Relaxed point defects in YMgKGe2Se6 (P312)

Each is one defect in a periodic cell, named by the atoms that it adds and removes. Nearby atoms may have rearranged, and its site needn't be the most stable one. Unless it was free, the lattice is the bulk crystal's, which may come from another functional.

Se in place of one Ge atom (Ge9K5Mg5Se31Y5, charge -3, atomic moments summing to 0.7 μB), loosely relaxed in r2SCAN+rVV10:
55
Lattice="-3.3667 -5.8313 8.5079 -10.1001 5.8313 0 -10.1001 -5.8313 -8.5079" pbc="T T T"
Se -11.337 -6.442 -6.237
Se -14.593 -1.945 -6.002
Se -11.305 -3.603 -5.811
Se -17.967 0.191 -5.745
Ge -13.457 0.01 -5.356
Y -13.257 -7.654 -4.463
Mg -6.753 -3.88 -4.168
Mg -13.417 -3.829 -4.247
Y -16.927 -1.823 -4.249
Ge -10.023 -5.623 -4.085
Mg -20.078 -3.921 -4.14
Y -10.077 -1.947 -4.146
Ge -16.74 -5.808 -3.13
Ge -13.449 0.025 -2.975
Se -19.247 -1.89 -2.757
Se -12.316 -5.688 -2.738
Se -15.623 -7.815 -2.595
Se -8.876 -3.841 -2.551
Se -12.277 -9.694 -2.456
Se -19.044 -5.826 -2.484
Se -15.649 -3.825 -2.497
Se -8.957 0.145 -2.496
Se -5.576 -1.943 -2.418
Se -15.721 0.076 -2.372
Se -12.263 2.013 -2.433
Se -12.33 -1.921 -2.313
K -13.382 -4.112 -0.087
K -9.898 1.844 -0.079
K -20.178 -3.9 0.035
K -6.86 -3.844 -0.025
K -16.533 -9.606 0.079
Se -4.48 0.05 2.309
Se -11.259 -0.26 2.369
Se -11.379 2.83 2.377
Se -11.185 -7.811 2.498
Se -7.796 -5.749 2.518
Se -11.254 -3.87 2.484
Se -4.683 -3.926 2.476
Se -14.611 -2.03 2.491
Se -7.863 -1.97 2.491
Se -7.918 1.98 2.479
Se -14.532 -5.694 2.576
Se -17.992 -3.844 2.561
Ge -13.516 -0.01 3.034
Ge -6.706 0.046 3.004
Ge -10.09 -5.835 3.074
Mg -6.696 -3.85 4.281
Mg -13.472 -3.843 4.255
Y -10.085 -1.955 4.276
Y -16.825 -1.922 4.288
Ge -10.043 -5.791 5.444
Ge -13.451 0.058 5.413
Se -5.635 -5.762 6.045
Se -12.369 -1.972 6.001
Se -8.856 -3.845 6.07

One interstitial K atom (Ge20K11Mg10Se60Y10, charge +1), relaxed in r2SCAN+rVV10:
111
Lattice="10.1001 -5.8313 -8.5079 6.7334 11.6626 -8.5079 13.4668 0 8.5079" pbc="T T T"
Se 15.716 3.826 -14.537
Se 19.108 5.859 -14.506
Ge 16.812 5.828 -13.947
Mg 16.822 1.974 -12.765
Y 13.456 3.891 -12.754
Mg 13.462 7.774 -12.752
Ge 13.467 0.009 -11.554
Ge 16.822 5.847 -11.583
Ge 23.566 5.838 -11.596
Se 14.662 1.957 -10.976
Se 11.198 3.819 -10.984
Se 17.948 3.849 -11.018
Se 14.542 5.876 -10.979
Se 21.283 5.893 -11.007
Se 11.288 7.783 -10.976
Se 18.011 7.797 -10.991
K 13.22 -4.02 -8.507
K 16.83 -1.938 -8.509
K 10.082 1.952 -8.507
K 23.596 1.969 -8.502
K 16.82 2.234 -8.506
K 13.465 7.757 -8.505
K 20.219 7.777 -8.506
Se 15.623 -3.881 -6.052
Se 19.119 -2.027 -6.056
Se 15.775 0.078 -6.055
Se 8.907 -3.877 -6.043
Se 12.375 -2.004 -6.043
Se 9.023 0.066 -6.008
Se 22.487 0.054 -6.047
Se 25.756 1.949 -6.011
Se 12.298 1.972 -6.036
Se 19.007 1.962 -6.045
Se 9.001 3.821 -5.996
Se 22.471 3.828 -6.026
Se 15.713 3.853 -5.984
Se 5.658 5.887 -5.996
Se 12.375 5.877 -6.003
Se 19.118 5.879 -6.03
Se 25.859 5.881 -6.018
Se 8.907 7.779 -6.009
Se 15.642 7.795 -6.027
Se 22.385 7.79 -6.014
Se 12.368 9.656 -6.041
Ge 13.47 0.006 -5.47
Ge 20.202 0.012 -5.466
Ge 6.74 0.004 -5.413
Ge 10.093 5.832 -5.411
Ge 23.571 5.833 -5.431
Ge 16.838 5.855 -5.422
Mg 13.44 -3.893 -4.253
Y 10.091 -1.957 -4.275
Y 23.564 -1.924 -4.258
Mg 10.131 1.942 -4.259
Mg 23.565 1.947 -4.254
Y 6.731 3.886 -4.267
Y 20.208 3.895 -4.262
Mg 13.473 7.777 -4.25
Y 10.121 9.707 -4.253
Y 16.837 9.713 -4.257
Y 16.84 -1.945 -4.242
Mg 16.849 1.979 -4.249
Y 13.46 3.901 -4.225
Mg 20.203 7.772 -4.248
Ge 13.495 -0.004 -3.102
Ge 20.199 -0.005 -3.096
Ge 16.842 5.841 -3.056
Ge 23.57 5.827 -3.064
Ge 6.729 -0.01 -3.043
Ge 10.11 5.833 -3.039
Se 18.03 -3.873 -2.509
Se 7.847 -2.004 -2.468
Se 14.573 -2.017 -2.509
Se 21.288 -2.011 -2.503
Se 11.207 0.027 -2.529
Se 24.648 0.049 -2.469
Se 4.444 0.053 -2.46
Se 17.91 0.058 -2.512
Se 14.663 1.949 -2.49
Se 21.378 1.948 -2.5
Se 7.951 1.95 -2.455
Se 4.452 3.804 -2.454
Se 11.187 3.815 -2.453
Se 17.949 3.836 -2.476
Se 7.802 5.909 -2.457
Se 14.552 5.891 -2.472
Se 21.281 5.874 -2.483
Se 11.293 7.789 -2.46
Se 18.021 7.8 -2.474
Se 14.566 9.671 -2.496
Se 21.309 9.655 -2.461
K 20.183 -3.878 0.001
K 10.344 1.787 0
K 16.844 1.943 0.003
K 20.202 7.753 0.004
Se 12.363 -2.008 2.475
Se 19.103 -1.996 2.504
Se 15.768 0.027 2.486
Se 9.029 0.055 2.467
Se 12.311 1.947 2.509
Se 19.01 1.953 2.508
Se 15.745 3.819 2.502
Ge 6.743 -0.009 3.049
Ge 13.485 -0.024 3.078
Ge 16.835 5.826 3.092
Y 16.838 -1.959 4.273
Mg 10.121 1.917 4.253
Mg 16.818 1.915 4.254
Ge 13.456 -0.022 5.441
Se 11.171 0.039 6.03
Se 14.628 1.954 5.995

Y in place of one Mg atom (Ge20K10Mg9Se60Y11, charge +1), relaxed in r2SCAN+rVV10:
110
Lattice="10.1001 -5.8313 -8.5079 6.7334 11.6626 -8.5079 13.4668 0 8.5079" pbc="T T T"
Se 19.085 5.799 -14.556
Se 15.706 3.811 -14.546
Ge 16.778 5.813 -13.947
Y 13.436 3.871 -12.764
Mg 13.436 7.765 -12.762
Ge 13.458 -0.003 -11.577
Ge 16.794 5.796 -11.58
Ge 23.604 5.814 -11.585
Se 14.645 1.956 -10.994
Se 11.192 3.831 -10.99
Se 17.935 3.825 -10.988
Se 21.297 5.802 -10.973
Se 14.524 5.866 -10.985
Se 11.276 7.794 -10.99
Se 17.936 7.801 -10.971
K 16.826 1.944 -8.511
K 10.096 1.954 -8.526
K 13.446 7.754 -8.507
K 20.198 7.783 -8.487
Se 15.72 -3.856 -6.057
Se 12.304 -1.942 -6.054
Se 8.912 -3.874 -6.032
Se 19.126 -1.999 -6.04
Se 15.753 0.043 -6.035
Se 8.995 0.068 -6.039
Se 22.496 0.052 -6.031
Se 12.279 1.975 -6.039
Se 19.012 1.962 -6.035
Se 25.745 1.95 -6.03
Se 8.983 3.809 -6.032
Se 15.725 3.829 -6.028
Se 22.467 3.83 -6.032
Se 5.646 5.871 -6.027
Se 12.374 5.883 -6.027
Se 19.115 5.882 -6.034
Se 25.854 5.878 -6.026
Se 8.892 7.756 -6.038
Se 15.64 7.79 -6.034
Se 22.382 7.791 -6.034
Se 12.349 9.662 -6.035
Ge 6.703 0.003 -5.438
Ge 13.476 0.046 -5.445
Ge 20.217 0.02 -5.444
Ge 10.089 5.803 -5.438
Ge 16.83 5.835 -5.445
Ge 23.565 5.835 -5.441
Y 13.458 -3.886 -4.261
Y 10.001 -1.896 -4.257
Y 16.927 -1.888 -4.26
Y 23.563 -1.944 -4.254
Mg 23.564 1.945 -4.258
Mg 10.089 1.957 -4.259
Mg 16.84 1.968 -4.26
Y 6.716 3.881 -4.254
Y 13.467 3.91 -4.257
Y 20.206 3.895 -4.265
Mg 6.704 7.755 -4.256
Mg 13.478 7.764 -4.26
Mg 20.2 7.775 -4.262
Y 10.091 9.608 -4.256
Y 16.854 9.705 -4.263
Ge 6.706 0.01 -3.069
Ge 13.454 0.047 -3.077
Ge 20.222 0.011 -3.076
Ge 10.085 5.805 -3.069
Ge 16.834 5.831 -3.078
Ge 23.561 5.837 -3.074
Se 18.008 -3.874 -2.488
Se 7.799 -2.005 -2.47
Se 21.295 -2.005 -2.481
Se 14.619 -1.943 -2.467
Se 4.424 0.05 -2.483
Se 11.175 0.038 -2.485
Se 24.638 0.049 -2.485
Se 17.929 0.077 -2.481
Se 7.915 1.951 -2.484
Se 14.651 1.978 -2.478
Se 21.391 1.969 -2.487
Se 4.46 3.824 -2.482
Se 11.201 3.811 -2.487
Se 17.937 3.83 -2.489
Se 7.802 5.875 -2.483
Se 14.546 5.886 -2.485
Se 21.274 5.882 -2.492
Se 11.293 7.754 -2.477
Se 18.018 7.786 -2.49
Se 14.582 9.645 -2.484
Se 21.291 9.657 -2.483
K 20.19 -3.889 -0.005
K 3.349 1.939 -0.028
K 10.103 1.94 -0.006
K 16.834 1.963 0.008
K 13.48 7.772 0.009
K 20.179 7.756 -0.017
Se 12.364 -2.004 2.473
Se 19.091 -2.01 2.481
Se 9.031 0.039 2.47
Se 15.747 0.049 2.478
Se 12.279 1.958 2.476
Se 18.999 1.96 2.48
Se 15.719 3.824 2.483
Ge 6.759 -0.03 3.062
Ge 13.463 0.002 3.067
Ge 16.825 5.824 3.071
Y 16.817 -1.944 4.25
Mg 10.12 1.94 4.249
Mg 16.818 1.944 4.251
Ge 13.458 -0.002 5.435
Se 11.168 0.047 6.016
Se 14.64 1.956 6.024
